Computed properties of Sc4SeS3Cl4 (Fmm2)

Sc4SeS3Cl4 was modelled from ScSCl (Pmmn; itself a constructed crystal) by replacing 25% of the S by Se in an ordered pattern.

We optimised the atoms and lattice with plane-wave HSE06+D3 in VASP, keeping the symmetry. For comparison we relaxed it with r2SCAN+D3(BJ) (our DFT code).

Computing times, on virtual CPUs of a shared AMD EPYC server
Method | k-points | One run
HSE06+D3 (VASP) | 2×2×2 | not given
r2SCAN+D3(BJ) (our DFT code) | 4×4×4 | 79 s on 1 CPU
r2SCAN+rVV10 (our DFT code) | 4×4×4 | 44 s on 1 CPU
LC-ωPBE (our DFT code) | 3×3×3 | 3 min on 2 CPUs
One run is the wall time to compute the 12-atom cell from scratch, at fixed geometry with those k-points, plus any analysis of its bands, orbitals and charges, which differs between methods. Semilocal runs correct the energies, forces and stresses of HSE06+D3 (VASP) for a coarse k-mesh, and a single run's time leaves them out.

The formation energy's elemental references include the S8 molecule. HSE06+D3 (VASP): In tests on layered crystals, this functional mostly had a layer's own lattice within 1%, but put the layers 2 to 3% too far apart. The HSE06+D3 k-mesh is coarse, which can put its gap about 0.1 eV off.

{"space_group": "Fmm2 (No. 42)", "abc_angstrom": [7.389, 10.314, 15.178], "angles": [90, 90, 90], "sites": [["Se", "4a", 0, 0, 0.6931], ["S", "4a", 0, 0, 0.2022], ["S", "8b", 0.25, 0.25, 0.2996], ["Cl", "4a", 0, 0, 0.4315], ["Cl", "4a", 0, 0, 0.9307], ["Cl", "8b", 0.25, 0.25, 0.0697], ["Sc", "8c", 0, 0.2444, 0.1813], ["Sc", "8d", 0.2491, 0, 0.3205]]}

At 0 K, HSE06+D3 finds no imaginary vibration at the zone centre. Its HSE06+D3 energy of mixing from ScSCl and ScSeCl in the Pmmn structure is +4 meV/atom.

Band gap (eV): HSE06+D3 gives 2.89, r2SCAN+D3(BJ) gives 2.13
Formation energy (eV/atom): r2SCAN+D3(BJ) gives −2.347
Volume per atom (Å³): HSE06+D3 gives 24.10, r2SCAN+D3(BJ) gives 23.34

In HSE06+D3 the gap is nearly direct in this ordered cell; the valence edge is mainly S p and Se p; the conduction edge is mainly Sc d. LC-ωPBE typically makes a semiconductor's gap 4.5 eV too wide. The hybrid LC-ωPBE in our DFT code disagrees on the band gap, giving 7.72 eV.